Relaxed structures: Pnma SnS(100) on P21/m HfS3(001)

6 cells of SnS(100) on 6 of HfS3(001), with [001] along [1-20]; the film is strained by +4.9% and −0.5% in the plane and −1.2% along its normal. The learned potential PET-MAD placed the film on the substrate, for up to three pairs of terminations. DFT then relaxed up to 6 Å on each side of the interface, with the rest of the substrate held and the rest of the film rigid, and the same atoms of each slab alone.

The interface (36 Hf, 156 S and 48 Sn atoms), relaxed in r2SCAN+rVV10:
240
Lattice="7.1818 5.0957 0 -7.1818 10.1914 0 0 0 60.48" pbc="T T F"
S 0.893 1.917 7.016
S -2.692 4.937 7.006
S 0.899 4.937 7.006
S 4.49 4.937 7.006
S -2.698 7.013 7.016
S 0.893 7.013 7.016
S 4.484 7.013 7.016
S -6.282 10.032 7.006
S -2.692 10.032 7.006
S 0.899 10.032 7.006
S -2.698 12.108 7.016
S 0.893 12.108 7.016
Hf -0.899 5.973 8.565
Hf 2.691 5.973 8.565
Hf 6.282 5.973 8.565
Hf -4.49 11.069 8.565
Hf -0.899 11.069 8.565
Hf 2.691 11.069 8.565
S -0.899 3.425 9.466
S 2.692 3.425 9.466
S -4.49 8.521 9.466
S -0.899 8.521 9.466
S 2.692 8.521 9.466
S -0.899 13.617 9.466
S 0.897 0.874 10.413
S -2.694 5.97 10.413
S 0.897 5.97 10.413
S 4.488 5.97 10.413
S -2.694 11.066 10.413
S 0.897 11.066 10.413
Hf 0.898 3.424 11.311
Hf 4.489 3.424 11.311
Hf -2.693 8.519 11.311
Hf 0.898 8.519 11.311
Hf 4.489 8.519 11.311
Hf 0.898 13.615 11.311
S -0.898 2.38 12.856
S 2.693 2.38 12.856
S -0.898 4.452 12.871
S 2.693 4.452 12.871
S -4.489 7.475 12.856
S -0.898 7.475 12.856
S 2.693 7.475 12.856
S -4.489 9.548 12.871
S -0.898 9.548 12.871
S 2.693 9.548 12.871
S -0.898 12.571 12.856
S -0.898 14.644 12.871
S 0.898 1.025 15.914
S 0.898 3.098 15.929
S -2.693 6.121 15.914
S 0.898 6.121 15.914
S 4.489 6.121 15.914
S -2.693 8.193 15.929
S 0.898 8.193 15.929
S 4.489 8.193 15.929
S -2.693 11.216 15.914
S 0.898 11.216 15.914
S -2.693 13.289 15.929
S 0.898 13.289 15.929
Hf -0.898 2.054 17.474
Hf 2.693 2.054 17.474
Hf -4.489 7.149 17.474
Hf -0.898 7.149 17.474
Hf 2.693 7.149 17.474
Hf -0.898 12.245 17.474
S -0.898 4.603 18.376
S 2.693 4.603 18.376
S 6.284 4.603 18.376
S -4.489 9.698 18.376
S -0.898 9.698 18.376
S 2.693 9.698 18.376
S 0.898 2.053 19.328
S -2.693 7.149 19.328
S 0.898 7.149 19.328
S 4.489 7.149 19.328
S -2.693 12.245 19.328
S 0.898 12.245 19.328
Hf -2.693 4.602 20.229
Hf 0.898 4.602 20.229
Hf 4.489 4.602 20.229
Hf -6.284 9.698 20.229
Hf -2.693 9.698 20.229
Hf 0.898 9.698 20.229
S -0.898 3.558 21.775
S 2.693 3.558 21.775
S -0.898 5.631 21.79
S 2.693 5.631 21.79
S 6.284 5.631 21.79
S -4.489 8.654 21.775
S -0.898 8.654 21.775
S 2.693 8.654 21.775
S -4.489 10.727 21.79
S -0.898 10.727 21.79
S 2.693 10.727 21.79
S -0.898 13.75 21.775
S 0.898 2.203 24.832
S -2.693 4.276 24.848
S 0.898 4.276 24.848
S 4.489 4.276 24.848
S -2.693 7.299 24.832
S 0.898 7.299 24.832
S 4.489 7.299 24.832
S -6.284 9.372 24.848
S -2.693 9.372 24.848
S 0.898 9.372 24.848
S -2.693 12.395 24.832
S 0.898 12.395 24.832
Hf -0.898 3.232 26.393
Hf 2.693 3.232 26.393
Hf -4.489 8.328 26.393
Hf -0.898 8.328 26.393
Hf 2.693 8.328 26.393
Hf -0.898 13.424 26.393
S -0.902 5.78 27.299
S 2.69 5.785 27.292
S 6.29 5.777 27.291
S -4.484 10.877 27.297
S -0.896 10.875 27.3
S 2.691 10.878 27.299
S 0.899 3.232 28.244
S 4.492 3.233 28.246
S 4.486 8.328 28.247
S -2.693 8.328 28.252
S 0.896 8.327 28.252
S 0.899 13.423 28.251
Hf 0.893 5.781 29.15
Hf 4.493 5.781 29.139
Hf 0.904 0.683 29.15
Hf -2.698 5.776 29.156
Hf -2.691 10.88 29.155
Hf 0.898 10.876 29.157
S -0.892 1.756 30.647
S 2.701 4.708 30.646
S -0.897 4.742 30.718
S 6.291 4.772 30.736
S -4.491 6.804 30.731
S -0.913 6.822 30.709
S 2.692 6.79 30.731
S -4.478 9.831 30.708
S 2.685 9.819 30.7
S -0.904 9.857 30.735
S -4.484 11.912 30.72
S -0.891 11.938 30.697
Sn -3.274 5.723 34.035
Sn 0.32 8.273 34.005
Sn -5.716 9.1 33.988
Sn -2.13 11.665 33.999
Sn -0.941 2.331 34.075
Sn 2.65 4.868 34.087
S 1.654 1.595 34.315
S 5.243 4.148 34.326
S -3.113 8.398 34.295
S 0.479 10.953 34.283
S -0.695 5.008 34.367
S 2.896 7.55 34.368
S -0.125 7.987 36.541
S -6.112 8.813 36.531
S -2.522 11.364 36.534
S -1.32 2.02 36.609
S 2.27 4.56 36.615
S -3.718 5.435 36.559
Sn -2.705 8.694 36.846
Sn 0.88 11.243 36.842
Sn 2.08 1.878 36.867
Sn 5.678 4.434 36.876
Sn -0.3 5.321 36.911
Sn 3.289 7.862 36.909
Sn 0.011 2.983 39.521
Sn 3.602 5.531 39.521
Sn -2.383 6.381 39.521
Sn 1.208 8.928 39.521
Sn -4.777 9.778 39.521
Sn -1.186 12.326 39.521
S -0.159 0.313 39.857
S 3.432 2.861 39.857
S -2.553 3.71 39.857
S 1.038 6.258 39.857
S -4.947 7.107 39.857
S -1.356 9.655 39.857
S 0.443 3.287 42.088
S 4.034 5.835 42.088
S -1.951 6.684 42.088
S 1.64 9.232 42.088
S -4.345 10.081 42.088
S -0.754 12.629 42.088
Sn 3.005 2.558 42.426
Sn 6.596 5.106 42.426
Sn 0.611 5.956 42.426
Sn 4.202 8.503 42.426
Sn -1.783 9.353 42.426
Sn 1.808 11.901 42.426
Sn -0.874 2.357 45.039
Sn 2.717 4.904 45.039
Sn -3.268 5.754 45.039
Sn 0.323 8.302 45.039
Sn -5.662 9.151 45.039
Sn -2.071 11.699 45.039
S 1.689 1.632 45.374
S 5.28 4.18 45.374
S -0.705 5.029 45.374
S 2.886 7.577 45.374
S -3.099 8.426 45.374
S 0.492 10.974 45.374
S -1.307 2.051 47.604
S 2.284 4.599 47.604
S -3.7 5.448 47.604
S -0.109 7.996 47.604
S -6.094 8.845 47.604
S -2.503 11.393 47.604
Sn 2.116 1.929 47.942
Sn 5.706 4.477 47.942
Sn -0.278 5.326 47.942
Sn 3.313 7.874 47.942
Sn -2.672 8.723 47.942
Sn 0.919 11.271 47.942
Sn 0.067 3.034 50.615
Sn 3.658 5.582 50.615
Sn -2.327 6.431 50.615
Sn 1.264 8.979 50.615
Sn -4.721 9.828 50.615
Sn -1.13 12.376 50.615
S -0.112 0.363 50.945
S 3.479 2.911 50.945
S -2.506 3.76 50.945
S 1.085 6.308 50.945
S -4.9 7.157 50.945
S -1.309 9.705 50.945
S 0.49 3.341 53.144
S 4.081 5.888 53.144
S -1.904 6.738 53.144
S 1.687 9.286 53.144
S -4.298 10.135 53.144
S -0.707 12.683 53.144
Sn 3.078 2.619 53.485
Sn 6.669 5.167 53.485
Sn 0.684 6.016 53.485
Sn 4.275 8.564 53.485
Sn -1.71 9.413 53.485
Sn 1.881 11.961 53.485

The strained slab of Pnma SnS(100) alone (48 S and 48 Sn atoms), relaxed in r2SCAN+rVV10:
96
Lattice="7.1818 5.0957 0 -7.1818 10.1914 0 0 0 33.6" pbc="T T F"
Sn -0.934 2.308 7.062
Sn 2.657 4.856 7.062
Sn -3.328 5.705 7.062
Sn 0.263 8.253 7.062
Sn -5.721 9.102 7.062
Sn -2.131 11.65 7.062
S 1.644 1.583 7.391
S 5.235 4.131 7.391
S -0.75 4.98 7.391
S 2.841 7.528 7.391
S -3.144 8.377 7.391
S 0.447 10.925 7.391
S -1.345 2.011 9.589
S 2.246 4.559 9.589
S -3.739 5.408 9.589
S -0.148 7.956 9.589
S -6.132 8.806 9.589
S -2.542 11.353 9.589
Sn 2.066 1.89 9.93
Sn 5.657 4.438 9.93
Sn -0.328 5.287 9.93
Sn 3.263 7.835 9.93
Sn -2.722 8.684 9.93
Sn 0.869 11.232 9.93
Sn 0.015 2.992 12.584
Sn 3.606 5.54 12.584
Sn -2.379 6.389 12.584
Sn 1.212 8.937 12.584
Sn -4.773 9.786 12.584
Sn -1.182 12.334 12.584
S -0.155 0.321 12.92
S 3.435 2.869 12.92
S -2.549 3.719 12.92
S 1.042 6.266 12.92
S -4.943 7.116 12.92
S -1.352 9.664 12.92
S 0.446 3.295 15.151
S 4.037 5.843 15.151
S -1.947 6.693 15.151
S 1.644 9.24 15.151
S -4.341 10.09 15.151
S -0.75 12.638 15.151
Sn 3.009 2.567 15.489
Sn 6.6 5.115 15.489
Sn 0.615 5.964 15.489
Sn 4.206 8.512 15.489
Sn -1.779 9.361 15.489
Sn 1.812 11.909 15.489
Sn -0.871 2.365 18.102
Sn 2.72 4.913 18.102
Sn -3.265 5.762 18.102
Sn 0.326 8.31 18.102
Sn -5.659 9.159 18.102
Sn -2.068 11.707 18.102
S 1.692 1.641 18.437
S 5.283 4.189 18.437
S -0.702 5.038 18.437
S 2.889 7.586 18.437
S -3.096 8.435 18.437
S 0.495 10.983 18.437
S -1.303 2.059 20.667
S 2.288 4.607 20.667
S -3.697 5.457 20.667
S -0.106 8.005 20.667
S -6.091 8.854 20.667
S -2.5 11.402 20.667
Sn 2.119 1.937 21.005
Sn 5.71 4.485 21.005
Sn -0.275 5.335 21.005
Sn 3.316 7.882 21.005
Sn -2.669 8.732 21.005
Sn 0.922 11.28 21.005
Sn 0.07 3.042 23.678
Sn 3.661 5.59 23.678
Sn -2.323 6.44 23.678
Sn 1.268 8.988 23.678
Sn -4.717 9.837 23.678
Sn -1.126 12.385 23.678
S -0.108 0.372 24.008
S 3.483 2.92 24.008
S -2.502 3.769 24.008
S 1.089 6.317 24.008
S -4.896 7.166 24.008
S -1.305 9.714 24.008
S 0.494 3.349 26.207
S 4.085 5.897 26.207
S -1.9 6.746 26.207
S 1.691 9.294 26.207
S -4.294 10.143 26.207
S -0.703 12.691 26.207
Sn 3.081 2.628 26.548
Sn 6.672 5.175 26.548
Sn 0.688 6.025 26.548
Sn 4.278 8.572 26.548
Sn -1.706 9.422 26.548
Sn 1.884 11.97 26.548
